Relaxed structures: Im-3m Nb(110) on F-43m ZnS(110)

8 cells of Nb(110) on 3 of ZnS(110), with [001] along [1-1-2]; the film is strained by −0.2% and −0.2% in the plane and +0.4% along its normal. The learned potential PET-MAD placed the film on the substrate, for up to three pairs of terminations. DFT then relaxed up to 6 Å on each side of the interface, with the rest of the substrate held and the rest of the film rigid, and the same atoms of each slab alone.

The interface (Nb40S30Zn30), relaxed in r2SCAN+rVV10:
100
Lattice="3.7975 5.3705 0 -7.595 5.3705 0 0 0 43.2" pbc="T T F"
S -3.799 4.121 7.246
S -0.002 4.121 7.246
S -3.799 9.491 7.246
Zn -1.902 3.067 7.812
Zn 1.896 3.067 7.812
Zn -1.902 8.438 7.812
Zn -3.796 5.366 9.187
Zn 0.002 5.366 9.187
Zn -3.796 10.737 9.187
S -1.898 1.343 9.288
S -5.695 6.714 9.288
S -1.898 6.714 9.288
S -3.796 4.047 11.145
S 0.001 4.047 11.145
S -3.796 9.418 11.145
Zn -1.898 2.696 11.194
Zn 1.9 2.696 11.194
Zn -1.898 8.066 11.194
Zn 0 0 13.065
S -1.899 1.343 13.065
Zn -3.798 5.37 13.065
Zn 0 5.37 13.065
S -5.696 6.713 13.065
S -1.899 6.713 13.065
Zn -1.899 2.685 14.964
Zn 1.899 2.685 14.964
S -3.797 4.028 14.964
S 0 4.028 14.964
Zn -1.899 8.056 14.964
S -3.798 9.398 14.964
Zn 0 0 16.863
S -1.899 1.343 16.863
Zn -3.798 5.37 16.863
Zn 0 5.37 16.863
S -5.696 6.713 16.863
S -1.899 6.713 16.863
Zn -1.899 2.685 18.761
Zn 1.899 2.685 18.761
S -3.797 4.028 18.761
S 0 4.028 18.761
Zn -1.899 8.056 18.761
S -3.798 9.398 18.761
Zn -7.545 5.439 20.605
Zn -3.812 5.394 20.638
Zn -0.038 5.376 20.635
S 1.882 6.668 20.648
S -1.913 6.718 20.684
S -5.663 6.786 20.724
S -3.781 3.98 22.464
S -0.08 3.962 22.452
S -3.713 9.493 22.484
Zn -1.945 2.534 22.601
Zn 1.943 2.843 22.605
Zn -1.899 8.038 22.591
Zn -0.599 4.525 24.589
Zn -3.894 4.756 24.599
Zn -7.021 4.984 24.55
S -2.033 1.638 24.79
S -1.867 7.311 24.878
S -5.49 7.627 24.854
Nb 0.066 6.094 26.613
Nb -3.804 8.589 26.605
Nb -4.727 3.348 26.728
Nb -1.891 3.344 26.664
Nb 0.947 3.4 26.726
Nb -5.654 5.932 26.667
Nb -2.788 5.925 26.725
Nb 2.892 5.907 26.715
Nb 0.027 1.956 29.008
Nb 1.917 4.645 29.021
Nb -0.927 4.668 29.022
Nb -4.728 7.325 28.995
Nb -1.876 7.327 29.033
Nb 0.98 7.336 29
Nb -2.832 9.989 29.013
Nb -3.775 4.643 29.051
Nb -1.879 3.301 31.313
Nb 0.97 3.301 31.313
Nb -5.676 5.986 31.313
Nb -2.828 5.986 31.313
Nb 0.02 5.986 31.313
Nb 2.868 5.986 31.313
Nb -3.777 8.671 31.313
Nb -0.929 8.671 31.313
Nb 0.018 1.957 33.666
Nb -3.779 4.642 33.666
Nb -0.931 4.642 33.666
Nb 1.917 4.642 33.666
Nb -4.729 7.327 33.666
Nb -1.881 7.327 33.666
Nb 0.967 7.327 33.666
Nb -2.83 10.012 33.666
Nb -1.881 3.297 35.896
Nb 0.967 3.297 35.896
Nb -5.678 5.982 35.896
Nb -2.83 5.982 35.896
Nb 0.018 5.982 35.896
Nb 2.866 5.982 35.896
Nb -3.78 8.667 35.896
Nb -0.932 8.667 35.896

The strained slab of Im-3m Nb(110) alone (Nb40), relaxed in r2SCAN+rVV10:
40
Lattice="3.7975 5.3705 0 -7.595 5.3705 0 0 0 22.4" pbc="T T F"
Nb -1.871 3.324 6.651
Nb 0.977 3.324 6.651
Nb -5.669 6.009 6.651
Nb -2.821 6.009 6.651
Nb 0.027 6.009 6.651
Nb 2.875 6.009 6.651
Nb -3.77 8.694 6.651
Nb -0.922 8.694 6.651
Nb 0.028 1.982 8.873
Nb -3.769 4.667 8.873
Nb -0.921 4.667 8.873
Nb 1.927 4.667 8.873
Nb -4.719 7.352 8.873
Nb -1.871 7.352 8.873
Nb 0.978 7.352 8.873
Nb -2.82 10.037 8.873
Nb -1.87 3.325 11.198
Nb 0.978 3.325 11.198
Nb -5.668 6.01 11.198
Nb -2.82 6.01 11.198
Nb 0.029 6.01 11.198
Nb 2.877 6.01 11.198
Nb -3.769 8.695 11.198
Nb -0.921 8.695 11.198
Nb 0.026 1.98 13.55
Nb -3.771 4.666 13.55
Nb -0.923 4.666 13.55
Nb 1.925 4.666 13.55
Nb -4.721 7.351 13.55
Nb -1.872 7.351 13.55
Nb 0.976 7.351 13.55
Nb -2.822 10.036 13.55
Nb -1.873 3.321 15.781
Nb 0.975 3.321 15.781
Nb -5.67 6.006 15.781
Nb -2.822 6.006 15.781
Nb 0.026 6.006 15.781
Nb 2.874 6.006 15.781
Nb -3.771 8.691 15.781
Nb -0.923 8.691 15.781
